Relaxed point defects in MgZnO2 (R-3m)

Each is one defect in a periodic cell, named by the atoms that it adds and removes. Nearby atoms may have rearranged, and its site needn't be the most stable one. Unless it was free, the lattice is the bulk crystal's, which may come from another functional.

Zn in place of one O atom (Mg20O39Zn21, charge +2), relaxed in r2SCAN:
80
Lattice="0 1.7325 9.7501 -7.5021 -4.3313 4.875 7.5021 -4.3313 4.875" pbc="T T T"
Zn -1.941 -1.129 2.528
Zn 1.942 -1.128 2.529
Zn 0.002 0.002 2.517
O -4.501 -2.592 3.709
O -1.518 -2.646 3.734
O 1.515 -2.645 3.734
O 4.498 -2.59 3.708
Mg -4.506 -4.334 4.879
Mg 4.503 -4.335 4.879
Mg -0.001 -1.83 4.917
Mg -3.038 -1.755 4.953
Mg 3.036 -1.755 4.953
O -1.48 -0.87 6.009
O 1.479 -0.87 6.01
O -6.041 -3.477 6.095
O -3.018 -3.484 6.085
O -0.001 -3.497 6.081
O 3.017 -3.484 6.084
O 6.039 -3.479 6.093
Zn -2.876 -5.185 7.329
Zn -0.001 -5.191 7.345
Zn 2.875 -5.186 7.328
Zn -4.515 -2.607 7.326
Zn -1.5 -2.595 7.328
Zn 1.499 -2.595 7.327
Zn 4.514 -2.609 7.326
Zn -0.001 -0.013 7.289
O -0.001 -6.931 8.564
O -4.463 -4.338 8.612
O -1.49 -4.316 8.588
O 1.489 -4.316 8.587
O 4.461 -4.339 8.612
O -3.001 -1.737 8.557
O -0.001 -1.708 8.572
O 2.999 -1.737 8.556
Mg -0.001 -3.424 9.745
Mg -1.508 -0.857 9.739
Mg 1.505 -0.857 9.739
Mg -1.493 -6.054 9.753
Mg 1.492 -6.053 9.753
Mg -2.981 -3.457 9.754
Mg 2.979 -3.457 9.754
Mg -5.938 -3.441 9.789
Mg 5.937 -3.443 9.788
O 0 -5.112 10.876
O -4.495 -2.611 10.94
O -1.508 -2.556 10.938
O 1.506 -2.555 10.938
O 4.494 -2.611 10.939
O -2.975 -5.194 10.961
O 2.974 -5.192 10.961
O -0.002 0.049 10.965
Zn -4.519 -4.361 12.198
Zn 4.518 -4.36 12.198
Zn -1.555 -4.222 12.189
Zn 1.553 -4.22 12.189
Zn -3.078 -1.821 12.197
Zn 3.076 -1.82 12.195
Zn -0.002 -1.714 12.186
Zn 0 -6.415 12.259
O -5.998 -3.462 13.432
O -0.001 -3.487 13.438
O 5.996 -3.461 13.432
O -1.517 -6.05 13.483
O 1.516 -6.048 13.483
O -3.009 -3.466 13.46
O 3.007 -3.465 13.46
Mg -3 -5.201 14.621
Mg 2.997 -5.201 14.621
Mg -1.507 -2.621 14.645
Mg 1.505 -2.621 14.644
Mg -0.001 -5.18 14.692
O -0.001 -6.971 15.765
O -4.445 -4.363 15.752
O 4.442 -4.363 15.754
O -1.494 -4.346 15.823
O 1.491 -4.345 15.823
Zn -1.5 -6.074 17.062
Zn 1.498 -6.074 17.063
Mg -0.001 -6.931 19.414

Zn in place of one O atom (Mg20O39Zn21, charge +4), loosely relaxed in r2SCAN:
80
Lattice="0 1.7325 9.7501 -7.5021 -4.3313 4.875 7.5021 -4.3313 4.875" pbc="T T T"
Zn 0.015 0.103 2.088
Zn -1.93 -1.156 2.529
Zn 1.934 -1.174 2.534
O -4.481 -2.581 3.713
O -1.457 -2.606 3.746
O 4.479 -2.585 3.719
O 1.458 -2.614 3.752
Mg 0 -1.927 5.03
Mg -3.027 -1.757 4.962
Mg 3.027 -1.761 4.969
O -1.462 -0.874 5.999
O 1.463 -0.877 6.001
O 0 -3.551 6.115
O -6.013 -3.455 6.061
O -3.01 -3.485 6.09
O 3.014 -3.488 6.093
O 6.018 -3.456 6.084
Zn -2.878 -5.188 7.317
Zn 2.879 -5.193 7.318
Zn -4.492 -2.599 7.335
Zn -1.51 -2.612 7.348
Zn 1.508 -2.613 7.35
Zn 4.483 -2.597 7.344
Zn -0.001 -0.043 7.281
Zn -0.001 -5.199 7.351
O -0.004 -6.91 8.546
O -4.565 -4.342 8.608
O -1.515 -4.308 8.588
O 1.51 -4.311 8.588
O 4.559 -4.337 8.61
O -3.014 -1.743 8.561
O -0.004 -1.689 8.584
O 3.007 -1.74 8.562
Mg -1.504 -6.023 9.74
Mg 1.503 -6.028 9.741
Mg -0.001 -3.409 9.736
Mg -1.531 -0.865 9.727
Mg 1.527 -0.864 9.729
Mg -2.983 -3.455 9.758
Mg 2.98 -3.456 9.758
Mg -5.872 -3.42 9.902
Mg 5.87 -3.418 9.902
O 0.001 -5.104 10.852
O -1.499 -2.529 10.942
O 1.498 -2.53 10.944
O -2.977 -5.187 10.97
O 2.979 -5.185 10.967
O -4.46 -2.6 10.967
O 4.459 -2.601 10.969
O 0.002 0.095 11.017
Zn -4.494 -4.365 12.219
Zn 4.493 -4.37 12.218
Zn -1.571 -4.184 12.163
Zn 1.566 -4.193 12.16
Zn -3.067 -1.808 12.207
Zn -0.001 -1.756 12.207
Zn 3.068 -1.821 12.209
Zn -0.011 -6.28 12.304
O -5.976 -3.467 13.416
O -0.003 -3.532 13.429
O 5.971 -3.465 13.422
O 1.491 -6.155 13.499
O -1.501 -6.148 13.507
O -2.983 -3.468 13.464
O 2.977 -3.475 13.464
Mg -2.999 -5.202 14.623
Mg 2.996 -5.204 14.623
Mg -4.478 -2.604 14.623
Mg 4.472 -2.608 14.621
Mg -0.003 -5.2 14.724
Mg -1.502 -2.645 14.657
Mg 1.5 -2.648 14.657
O -0.001 -7.008 15.765
O -4.45 -4.352 15.753
O -1.502 -4.37 15.82
O 1.499 -4.372 15.818
O 4.452 -4.352 15.752
Zn -1.53 -6.047 17.062
Zn 1.528 -6.047 17.062
Mg 0.001 -6.931 19.209

Zn in place of one O atom (Mg20O39Zn21, charge -2), loosely relaxed in r2SCAN:
80
Lattice="0 1.7325 9.7501 -7.5021 -4.3313 4.875 7.5021 -4.3313 4.875" pbc="T T T"
Mg -0.002 0.004 0.075
Zn -1.756 -1.005 2.447
Zn 1.772 -1.069 2.525
Zn 0.014 0.013 3.264
O 4.484 -2.574 3.649
O -4.494 -2.575 3.666
O -1.575 -2.82 3.762
O 1.592 -2.828 3.766
Mg -4.516 -4.316 4.857
Mg 0.011 -1.888 4.854
Mg -3.008 -1.737 4.884
Mg 3.026 -1.744 4.907
O 5.913 -3.402 5.848
O -5.937 -3.417 5.892
O -1.482 -0.863 5.991
O 1.505 -0.876 6.025
O -3.002 -3.472 6.081
O 0.001 -3.518 6.076
O 3.001 -3.48 6.083
Zn -2.948 -5.166 7.339
Zn 0.001 -5.195 7.346
Zn 2.947 -5.169 7.347
Zn -4.644 -2.675 7.312
Zn 4.633 -2.679 7.306
Zn -1.518 -2.609 7.305
Zn 1.519 -2.61 7.31
Zn -0.001 0.002 7.263
O 0.002 -6.917 8.537
O -0.002 -1.766 8.496
O -4.275 -4.3 8.641
O -1.449 -4.324 8.6
O 1.451 -4.324 8.604
O 4.277 -4.291 8.644
O -2.947 -1.729 8.572
O 2.947 -1.725 8.582
Mg 1.5 -6.053 9.745
Mg -1.503 -6.044 9.726
Mg -5.871 -3.404 9.744
Mg 5.873 -3.39 9.73
Mg -1.484 -0.866 9.691
Mg 1.483 -0.862 9.696
Mg -2.931 -3.441 9.778
Mg 0.001 -3.437 9.767
Mg 2.93 -3.443 9.781
O 0 -0.102 10.717
O 0 -5.148 10.915
O -1.488 -2.596 10.937
O 1.487 -2.597 10.943
O -2.987 -5.19 10.962
O 2.991 -5.192 10.961
O -4.457 -2.586 10.954
O 4.459 -2.586 10.952
Zn -0.049 -6.596 12.249
Zn -4.492 -4.379 12.195
Zn 4.492 -4.385 12.181
Zn -1.539 -4.254 12.229
Zn 1.52 -4.277 12.232
Zn -3.017 -1.773 12.222
Zn 3.019 -1.8 12.218
Zn -0.009 -1.562 12.174
O -6.003 -3.463 13.382
O 5.996 -3.47 13.374
O -1.651 -5.88 13.52
O 1.644 -5.903 13.517
O -3.068 -3.469 13.48
O -0.002 -3.51 13.474
O 3.06 -3.48 13.472
Mg 0.001 -5.213 14.646
Mg 3.063 -5.184 14.646
Mg 4.504 -2.586 14.588
Mg -3.07 -5.177 14.657
Mg -1.513 -2.673 14.658
Mg 1.51 -2.681 14.659
O -0.002 -6.932 15.777
O -4.501 -4.339 15.777
O -1.51 -4.334 15.848
O 1.508 -4.339 15.846
O 4.49 -4.347 15.768
Zn -1.494 -6.07 17.081
Zn 1.495 -6.071 17.082

Zn in place of one O atom (Mg20O39Zn21, charge -4), loosely relaxed in r2SCAN:
80
Lattice="0 1.7325 9.7501 -7.5021 -4.3313 4.875 7.5021 -4.3313 4.875" pbc="T T T"
Zn 1.461 -1.201 2.249
Zn -1.578 -0.878 2.455
Zn 0.152 0.075 3.496
O -4.428 -2.536 3.597
O 4.452 -2.533 3.589
O 1.57 -2.83 3.731
O -1.542 -2.776 3.755
Mg 2.972 -1.7 4.831
Mg -3.05 -1.765 4.932
Mg -0.024 -1.824 4.915
O -5.88 -3.386 5.595
O 5.855 -3.296 5.764
O -2.95 -3.537 6.009
O 0.023 -3.517 6.041
O 3.013 -3.466 6.04
O -1.584 -0.923 6.138
O 1.594 -0.922 6.161
Zn -0.016 -5.175 7.288
Zn 3.013 -5.155 7.311
Zn -3.108 -5.091 7.31
Zn -1.635 -2.621 7.329
Zn 1.507 -2.633 7.291
Zn 4.536 -2.643 7.305
Zn -0.014 -0.004 7.281
Zn -5.443 -3.132 7.492
O -0.019 -6.833 8.512
O 0.021 -1.781 8.482
O -1.447 -4.273 8.568
O 1.481 -4.294 8.566
O 4.341 -4.309 8.627
O 3.025 -1.765 8.577
O -4.247 -4.266 8.74
O -2.887 -1.673 8.673
Mg -1.547 -5.97 9.634
Mg 1.535 -0.909 9.609
Mg 1.517 -5.985 9.701
Mg 0.021 -3.424 9.742
Mg -1.447 -0.838 9.697
Mg 0.002 -8.644 9.803
Mg 2.977 -3.45 9.774
Mg 5.931 -3.457 9.799
Mg -2.921 -3.378 9.788
Mg -5.892 -3.404 9.995
O 0.081 -0.178 10.646
O -0.023 -5.131 10.874
O 2.966 -5.129 10.899
O -1.45 -2.587 10.949
O 1.514 -2.613 10.918
O 4.494 -2.59 10.949
O -2.96 -5.164 10.955
O -4.402 -2.541 11.014
Zn -0.32 -6.808 12.008
Zn 4.42 -4.459 12.211
Zn -4.428 -4.372 12.199
Zn 1.531 -4.442 12.21
Zn -1.496 -4.295 12.209
Zn 3.007 -1.806 12.177
Zn -2.951 -1.709 12.209
Zn 0 -1.674 12.19
O -5.955 -3.494 13.342
O -3.006 -3.481 13.448
O 0.017 -3.517 13.446
O 6.027 -3.432 13.409
O -1.623 -5.92 13.503
O 3.078 -3.467 13.461
O 1.675 -5.869 13.622
Mg 0.025 -5.252 14.61
Mg -1.483 -2.667 14.644
Mg 1.522 -2.682 14.627
Mg -4.445 -2.597 14.553
Mg 4.505 -2.563 14.558
Mg -3.012 -5.188 14.658
Mg 3.117 -5.172 14.67
O -4.492 -4.372 15.716
O -1.494 -4.331 15.81
O 1.544 -4.294 15.849
O 4.565 -4.28 15.792
O 0.026 -6.837 15.934
Zn -1.505 -6.035 17.077
Zn 1.512 -6.012 17.14

Zn in place of one O atom (Mg20O39Zn21, charge +3, atomic moments summing to 0.7 μB), loosely relaxed in r2SCAN:
80
Lattice="0 1.7325 9.7501 -7.5021 -4.3313 4.875 7.5021 -4.3313 4.875" pbc="T T T"
Zn 0 0.006 2.292
Zn -1.968 -1.143 2.541
Zn 1.966 -1.144 2.542
O -4.493 -2.588 3.713
O -1.491 -2.621 3.741
O 1.487 -2.621 3.742
O 4.491 -2.588 3.713
Mg -0.001 -1.88 4.976
Mg -3.039 -1.756 4.964
Mg 3.037 -1.756 4.964
O -1.472 -0.869 5.998
O 1.471 -0.87 6
O -6.045 -3.479 6.092
O -3.015 -3.485 6.09
O -0.001 -3.522 6.098
O 3.014 -3.485 6.09
O 6.044 -3.48 6.093
Zn -2.868 -5.188 7.323
Zn 0 -5.195 7.346
Zn 2.866 -5.189 7.322
Zn -4.501 -2.601 7.334
Zn -1.501 -2.601 7.341
Zn 1.499 -2.6 7.34
Zn 4.498 -2.601 7.335
Zn -0.001 -0.022 7.282
O -0.001 -6.923 8.557
O -4.5 -4.332 8.618
O -1.499 -4.314 8.59
O 1.497 -4.314 8.589
O 4.498 -4.332 8.618
O -3.003 -1.735 8.559
O -0.002 -1.696 8.576
O 3 -1.734 8.559
Mg -0.001 -3.416 9.744
Mg -1.517 -0.856 9.737
Mg 1.514 -0.856 9.737
Mg -1.497 -6.042 9.751
Mg 1.496 -6.042 9.75
Mg -2.977 -3.455 9.758
Mg 2.975 -3.454 9.758
Mg -5.899 -3.425 9.843
Mg 5.898 -3.426 9.843
O 0 -5.109 10.869
O -1.503 -2.543 10.943
O 1.502 -2.543 10.942
O -2.973 -5.192 10.968
O 2.973 -5.191 10.968
O -4.477 -2.603 10.952
O 4.476 -2.603 10.953
O -0.001 0.063 10.97
Zn -4.508 -4.361 12.206
Zn 4.506 -4.361 12.207
Zn -1.553 -4.212 12.179
Zn 1.551 -4.211 12.179
Zn -3.074 -1.821 12.198
Zn 3.072 -1.82 12.198
Zn -0.001 -1.731 12.194
Zn -0.001 -6.379 12.27
O -5.988 -3.459 13.423
O -0.002 -3.501 13.435
O 5.985 -3.459 13.423
O -1.507 -6.095 13.488
O 1.505 -6.095 13.487
O -2.993 -3.466 13.459
O 2.99 -3.466 13.458
Mg -2.997 -5.199 14.62
Mg 2.995 -5.199 14.62
Mg -4.491 -2.605 14.626
Mg -1.504 -2.633 14.649
Mg 1.501 -2.633 14.649
Mg 4.488 -2.605 14.626
Mg -0.001 -5.187 14.699
O -0.001 -6.989 15.753
O -4.444 -4.357 15.75
O -1.495 -4.359 15.821
O 1.493 -4.358 15.82
O 4.442 -4.357 15.75
Zn -1.51 -6.061 17.06
Zn 1.509 -6.061 17.059
Mg -0.001 -6.932 19.32

Zn in place of one O atom (Mg20O39Zn21, charge +1, atomic moments summing to 0.8 μB), loosely relaxed in r2SCAN:
80
Lattice="0 1.7325 9.7501 -7.5021 -4.3313 4.875 7.5021 -4.3313 4.875" pbc="T T T"
Zn 1.87 -0.965 2.457
Zn -2.088 -1.193 2.621
Zn -0.194 -0.149 2.772
O -4.476 -2.583 3.671
O 1.516 -2.615 3.714
O 4.51 -2.584 3.705
O -1.554 -2.749 3.776
Mg 4.533 -4.315 4.891
Mg -0.025 -1.834 4.917
Mg 3.026 -1.739 4.917
Mg -3.048 -1.76 4.983
O -5.946 -3.418 5.995
O 6.066 -3.385 6.048
O -1.498 -0.875 6.034
O 1.473 -0.872 6.008
O -3.001 -3.493 6.092
O 0.009 -3.499 6.08
O 3.015 -3.473 6.071
Zn -2.897 -5.193 7.334
Zn -0.006 -5.193 7.332
Zn 2.843 -5.166 7.319
Zn -4.513 -2.605 7.322
Zn -1.497 -2.593 7.339
Zn 1.504 -2.585 7.322
Zn 4.541 -2.631 7.316
Zn 0.002 0.002 7.299
O 0.015 -6.918 8.545
O -4.413 -4.326 8.613
O -1.48 -4.313 8.587
O 1.466 -4.307 8.585
O -2.986 -1.726 8.56
O 0.006 -1.709 8.568
O 2.993 -1.734 8.56
O 4.334 -4.313 8.659
Mg 0.03 -8.639 9.74
Mg -1.485 -6.037 9.75
Mg 1.511 -6.04 9.731
Mg -5.947 -3.451 9.744
Mg 1.516 -0.848 9.74
Mg 5.911 -3.463 9.783
Mg -2.969 -3.449 9.757
Mg 0 -3.423 9.757
Mg 2.948 -3.441 9.782
Mg -1.481 -0.834 9.758
O 0.011 -5.119 10.9
O -4.499 -2.611 10.928
O -1.502 -2.559 10.942
O 1.499 -2.558 10.942
O 0.082 0.034 10.924
O -2.985 -5.183 10.956
O 2.977 -5.182 10.974
O 4.492 -2.599 10.952
Zn 0.086 -6.589 12.174
Zn -4.516 -4.374 12.186
Zn -1.513 -4.28 12.192
Zn 4.507 -4.335 12.222
Zn 1.538 -4.234 12.2
Zn -3.065 -1.866 12.194
Zn 3.046 -1.769 12.204
Zn -0.005 -1.672 12.187
O -5.984 -3.456 13.416
O 0.006 -3.485 13.443
O 6.02 -3.447 13.444
O -1.496 -6.073 13.458
O 1.538 -6.021 13.474
O -3.004 -3.502 13.454
O 3.014 -3.443 13.457
Mg -2.998 -5.214 14.619
Mg 3.007 -5.193 14.619
Mg -4.485 -2.596 14.605
Mg 1.507 -2.613 14.627
Mg 0.005 -5.208 14.651
Mg -1.503 -2.658 14.655
O 4.446 -4.357 15.724
O -0.006 -6.98 15.754
O -4.438 -4.35 15.771
O -1.487 -4.361 15.816
O 1.49 -4.344 15.81
Zn -1.488 -6.075 17.073
Zn 1.495 -6.081 17.054

Zn in place of one O atom (Mg20O39Zn21, charge -1, atomic moments summing to 0.7 μB), loosely relaxed in r2SCAN:
80
Lattice="0 1.7325 9.7501 -7.5021 -4.3313 4.875 7.5021 -4.3313 4.875" pbc="T T T"
Mg -0.004 0.008 0.059
Zn 1.882 -1.016 2.544
Zn -1.857 -0.909 2.464
Zn 0.021 -0.086 3.239
O -4.494 -2.582 3.672
O 4.483 -2.58 3.652
O -1.551 -2.76 3.753
O 1.574 -2.79 3.759
Mg -4.517 -4.31 4.863
Mg 0.015 -1.894 4.92
Mg -3.016 -1.746 4.898
Mg 3.032 -1.749 4.919
O -5.966 -3.387 5.928
O 5.927 -3.372 5.886
O -1.489 -0.876 6.014
O 1.512 -0.886 6.044
O -3.002 -3.475 6.079
O 0.001 -3.527 6.085
O 2.999 -3.483 6.08
Zn -2.909 -5.172 7.333
Zn 0.001 -5.202 7.332
Zn 2.91 -5.181 7.341
Zn -4.591 -2.647 7.312
Zn -1.517 -2.599 7.322
Zn 1.513 -2.602 7.329
Zn 4.547 -2.63 7.307
Zn 0.001 0.003 7.276
O -0.001 -6.92 8.524
O 0 -1.738 8.526
O -4.261 -4.305 8.642
O -1.448 -4.314 8.592
O 1.452 -4.317 8.596
O 4.27 -4.306 8.641
O -2.961 -1.721 8.579
O 2.966 -1.722 8.582
Mg -1.511 -6.032 9.709
Mg 1.502 -6.043 9.73
Mg 5.866 -3.432 9.74
Mg -1.485 -0.846 9.726
Mg 1.485 -0.845 9.728
Mg -5.859 -3.442 9.759
Mg -2.927 -3.434 9.785
Mg 0.001 -3.426 9.764
Mg 2.93 -3.442 9.787
O -0.002 -0.052 10.8
O -0.003 -5.14 10.902
O -1.488 -2.58 10.942
O 1.489 -2.584 10.943
O -2.985 -5.181 10.965
O 2.988 -5.189 10.964
O -4.462 -2.585 10.954
O 4.468 -2.592 10.95
Zn -0.069 -6.675 12.122
Zn -4.49 -4.358 12.205
Zn 4.495 -4.375 12.193
Zn -1.52 -4.261 12.218
Zn 1.508 -4.292 12.215
Zn -3.009 -1.761 12.22
Zn 3.015 -1.801 12.215
Zn -0.005 -1.577 12.183
O -6.003 -3.455 13.403
O 5.999 -3.459 13.396
O -1.592 -5.966 13.481
O 1.579 -5.987 13.481
O -3.04 -3.471 13.471
O -0.002 -3.512 13.462
O 3.036 -3.49 13.466
Mg -3.036 -5.189 14.639
Mg 0 -5.231 14.625
Mg 3.033 -5.197 14.631
Mg -1.508 -2.66 14.644
Mg 1.507 -2.676 14.647
Mg 4.501 -2.579 14.589
O -0.002 -6.973 15.74
O -1.502 -4.351 15.823
O 1.502 -4.357 15.824
O -4.481 -4.336 15.769
O 4.475 -4.336 15.77
Zn -1.493 -6.082 17.064
Zn 1.495 -6.08 17.07

Zn in place of one O atom (Mg20O39Zn21, charge -3, atomic moments summing to 0.6 μB), loosely relaxed in r2SCAN:
80
Lattice="0 1.7325 9.7501 -7.5021 -4.3313 4.875 7.5021 -4.3313 4.875" pbc="T T T"
Zn 1.537 -1.239 2.311
Zn -1.632 -0.919 2.511
Zn 0.134 0.079 3.393
O -4.443 -2.541 3.62
O 4.466 -2.545 3.612
O -1.538 -2.769 3.745
O 1.568 -2.829 3.73
Mg 2.99 -1.704 4.839
Mg -0.018 -1.854 4.882
Mg -3.056 -1.764 4.943
O -5.91 -3.4 5.633
O 5.896 -3.329 5.821
O -2.954 -3.527 6.017
O 0.02 -3.51 6.038
O 3.01 -3.455 6.041
O -1.539 -0.897 6.076
O 1.539 -0.893 6.081
Zn -0.015 -5.177 7.293
Zn 2.984 -5.154 7.318
Zn -3.068 -5.101 7.315
Zn -1.621 -2.612 7.32
Zn 1.497 -2.616 7.287
Zn 4.519 -2.637 7.302
Zn -0.016 -0.004 7.283
Zn -5.384 -3.099 7.472
O -0.016 -6.862 8.506
O 0.019 -1.76 8.493
O -1.446 -4.284 8.568
O 1.47 -4.296 8.568
O 4.337 -4.304 8.623
O 3.001 -1.755 8.569
O -4.254 -4.265 8.732
O -2.878 -1.672 8.663
Mg -1.538 -5.99 9.646
Mg 1.521 -0.892 9.632
Mg 1.515 -5.992 9.704
Mg 0.018 -3.427 9.738
Mg -1.443 -0.833 9.712
Mg 0 -8.642 9.781
Mg 2.959 -3.45 9.773
Mg -2.905 -3.384 9.782
Mg 5.898 -3.44 9.769
Mg -5.846 -3.382 9.96
O 0.068 -0.12 10.71
O -0.022 -5.132 10.874
O 2.971 -5.135 10.909
O -1.448 -2.585 10.947
O 1.504 -2.601 10.923
O 4.49 -2.593 10.941
O -2.973 -5.176 10.956
O -4.398 -2.543 11.01
Zn -0.31 -6.725 12.045
Zn 4.44 -4.459 12.206
Zn -4.447 -4.375 12.197
Zn 1.547 -4.423 12.217
Zn -1.516 -4.279 12.211
Zn 3.026 -1.824 12.189
Zn -2.966 -1.721 12.219
Zn 0.003 -1.712 12.184
O -5.971 -3.488 13.34
O 0.017 -3.518 13.447
O 6.032 -3.432 13.407
O -1.636 -5.925 13.504
O -3.017 -3.48 13.456
O 3.084 -3.469 13.471
O 1.683 -5.882 13.625
Mg 0.025 -5.245 14.611
Mg -1.491 -2.668 14.646
Mg 1.528 -2.686 14.635
Mg -4.455 -2.594 14.562
Mg 4.517 -2.563 14.573
Mg -3.025 -5.183 14.659
Mg 3.132 -5.163 14.673
O -4.491 -4.364 15.726
O 0.018 -6.9 15.849
O -1.491 -4.343 15.808
O 1.537 -4.311 15.847
O 4.571 -4.274 15.808
Zn -1.501 -6.046 17.066
Zn 1.506 -6.022 17.125

One O vacancy (Mg49O97Zn49, charge +2), relaxed in r2SCAN:
195
Lattice="10.5029 -6.0638 -4.875 0 12.1277 -4.875 10.5029 6.0638 4.875" pbc="T T T"
O 10.503 4.374 -8.505
O 9.041 6.906 -8.506
O 11.965 6.906 -8.506
Zn 8.89 5.13 -7.393
Zn 12.116 5.13 -7.393
Zn 10.503 7.925 -7.393
Zn 10.503 2.583 -7.311
Zn 7.492 7.799 -7.311
Zn 13.514 7.799 -7.311
O 10.503 0.881 -6.053
O 9.048 3.533 -6.057
O 11.958 3.532 -6.056
O 7.587 6.065 -6.057
O 13.419 6.065 -6.057
O 9.041 8.586 -6.057
O 11.965 8.585 -6.057
O 6.017 8.651 -6.053
O 14.989 8.651 -6.053
Mg 10.503 -0.861 -4.888
Mg 6.009 1.735 -4.869
Mg 8.995 1.71 -4.868
Mg 12.011 1.71 -4.868
Mg 14.997 1.735 -4.869
Mg 4.509 4.333 -4.869
Mg 7.515 4.337 -4.873
Mg 13.491 4.337 -4.873
Mg 16.497 4.333 -4.869
Mg 5.98 6.932 -4.868
Mg 15.026 6.932 -4.868
Mg 4.508 9.523 -4.888
Mg 7.488 9.543 -4.868
Mg 10.503 9.511 -4.873
Mg 13.518 9.543 -4.868
Mg 16.498 9.522 -4.888
Mg 9.003 12.116 -4.869
Mg 12.003 12.116 -4.869
Mg 10.503 4.184 -4.758
Mg 8.877 7 -4.758
Mg 12.129 7 -4.758
O 9.05 5.222 -3.762
O 11.956 5.222 -3.762
O 10.503 7.739 -3.762
O 7.516 -2.608 -3.69
O 10.503 -2.58 -3.715
O 13.49 -2.608 -3.69
O 6.01 -0.001 -3.694
O 9 -0.006 -3.697
O 12.006 -0.006 -3.697
O 14.996 -0.001 -3.694
O 10.503 2.549 -3.663
O 4.51 2.602 -3.692
O 7.523 2.611 -3.696
O 13.483 2.611 -3.696
O 16.496 2.602 -3.692
O 3.007 5.202 -3.693
O 6.025 5.206 -3.696
O 14.981 5.206 -3.696
O 17.999 5.202 -3.693
O 1.501 7.81 -3.69
O 4.496 7.794 -3.696
O 7.461 7.817 -3.662
O 13.545 7.817 -3.662
O 16.51 7.794 -3.696
O 19.504 7.81 -3.69
O 3.019 10.382 -3.715
O 5.999 10.397 -3.697
O 9.005 10.367 -3.696
O 12.001 10.367 -3.696
O 15.007 10.397 -3.697
O 17.987 10.382 -3.715
O 4.488 12.983 -3.69
O 7.499 12.983 -3.693
O 10.503 12.981 -3.692
O 13.507 12.983 -3.693
O 16.518 12.982 -3.69
Zn 5.998 -1.734 -2.443
Zn 8.985 -1.707 -2.442
Zn 12.021 -1.707 -2.442
Zn 15.008 -1.734 -2.443
Zn 10.503 0.849 -2.422
Zn 4.504 0.863 -2.441
Zn 7.498 0.863 -2.437
Zn 13.508 0.863 -2.437
Zn 16.502 0.863 -2.44
Zn 8.988 3.442 -2.404
Zn 12.018 3.442 -2.404
Zn 3.001 3.466 -2.44
Zn 5.994 3.458 -2.437
Zn 15.012 3.458 -2.437
Zn 18.005 3.466 -2.44
Zn 1.5 6.057 -2.443
Zn 4.498 6.058 -2.436
Zn 7.476 6.059 -2.404
Zn 10.503 6.062 -2.44
Zn 13.53 6.059 -2.404
Zn 16.508 6.059 -2.436
Zn 19.506 6.057 -2.443
Zn 3.016 8.631 -2.442
Zn 17.99 8.631 -2.442
Zn 5.987 8.668 -2.422
Zn 8.991 8.684 -2.403
Zn 12.015 8.684 -2.404
Zn 15.019 8.668 -2.422
Zn 4.534 11.26 -2.443
Zn 7.503 11.263 -2.436
Zn 10.503 11.269 -2.438
Zn 13.503 11.263 -2.436
Zn 16.472 11.26 -2.443
Zn 6.004 13.86 -2.443
Zn 9 13.855 -2.44
Zn 12.006 13.855 -2.44
Zn 15.001 13.86 -2.442
O 4.506 -0.87 -1.188
O 7.51 -0.886 -1.179
O 10.503 -0.896 -1.184
O 13.496 -0.886 -1.179
O 16.5 -0.87 -1.188
O 2.993 1.725 -1.171
O 6.002 1.728 -1.182
O 8.999 1.718 -1.172
O 12.007 1.718 -1.172
O 15.004 1.728 -1.182
O 18.013 1.725 -1.171
O 1.502 4.334 -1.188
O 4.499 4.33 -1.182
O 7.507 4.332 -1.19
O 10.503 4.324 -1.196
O 13.499 4.332 -1.19
O 16.506 4.33 -1.182
O 19.504 4.334 -1.188
O 2.99 6.943 -1.179
O 5.989 6.931 -1.172
O 8.998 6.93 -1.196
O 12.008 6.93 -1.196
O 15.017 6.931 -1.172
O 18.015 6.943 -1.179
O 4.477 9.54 -1.184
O 7.493 9.536 -1.171
O 10.503 9.521 -1.19
O 13.514 9.536 -1.171
O 16.529 9.54 -1.184
O 5.983 12.126 -1.179
O 9.001 12.126 -1.182
O 12.005 12.126 -1.182
O 15.023 12.126 -1.179
O 7.499 14.72 -1.188
O 10.503 14.733 -1.17
O 13.507 14.72 -1.188
Mg 0 -0.002 -0.001
Mg 3.013 -0.004 -0.02
Mg 6.002 -0.002 -0.004
Mg 15.004 -0.002 -0.004
Mg 17.993 -0.004 -0.02
Mg 1.506 2.608 -0.02
Mg 4.5 2.595 -0.001
Mg 7.499 2.59 0.005
Mg 10.503 2.588 0.007
Mg 13.507 2.59 0.004
Mg 16.506 2.595 -0.001
Mg 19.5 2.608 -0.02
Mg 3.002 5.195 -0.004
Mg 5.995 5.195 0.004
Mg 9.003 5.195 0.002
Mg 12.003 5.195 0.002
Mg 15.011 5.195 0.004
Mg 18.004 5.195 -0.003
Mg 7.495 7.798 0.007
Mg 10.503 7.794 0.002
Mg 13.511 7.798 0.007
Mg 8.999 10.399 0.005
Mg 12.007 10.399 0.005
Mg 7.503 12.991 -0.003
Mg 10.503 12.993 -0.001
Mg 13.503 12.991 -0.003
Mg 8.995 15.58 -0.02
Mg 12.011 15.58 -0.02
O 5.996 3.459 1.177
O 9.003 3.461 1.179
O 12.003 3.461 1.179
O 15.01 3.459 1.177
O 7.501 6.062 1.179
O 10.503 6.061 1.175
O 13.505 6.062 1.179
O 9.001 8.661 1.179
O 12.005 8.661 1.179
O 10.503 11.266 1.178
Zn 7.502 4.328 2.425
Zn 10.503 4.331 2.435
Zn 13.504 4.328 2.425
Zn 9.004 6.927 2.435
Zn 12.002 6.927 2.435
Zn 10.503 9.526 2.426
O 9.004 5.195 3.707
O 12.002 5.195 3.707
O 10.503 7.792 3.707
